Relaxed crystal structures

Ti2FeNiSb2 (R3m), relaxed in r2SCAN:
{"group": "R3m", "cell": {"a": 4.176, "c": 20.227}, "sites": [["Ti", "3a", 0, 0, 0], ["Ti", "3a", 0, 0, 0.4928], ["Fe", "3a", 0, 0, 0.1182], ["Ni", "3a", 0, 0, 0.6221], ["Sb", "3a", 0, 0, 0.2447], ["Sb", "3a", 0, 0, 0.7483]]}

Ti3Rh2IrAs3 (P3m1), relaxed in r2SCAN:
{"group": "P3m1", "cell": {"a": 4.152, "c": 10.165}, "sites": [["Ti", "1a", 0, 0, 0], ["Ti", "1c", "2/3", "1/3", 0.3369], ["Ti", "1b", "1/3", "2/3", 0.6689], ["Ir", "1a", 0, 0, 0.2511], ["Rh", "1c", "2/3", "1/3", 0.5865], ["Rh", "1b", "1/3", "2/3", 0.9183], ["As", "1a", 0, 0, 0.5031], ["As", "1c", "2/3", "1/3", 0.8355], ["As", "1b", "1/3", "2/3", 0.1676]]}
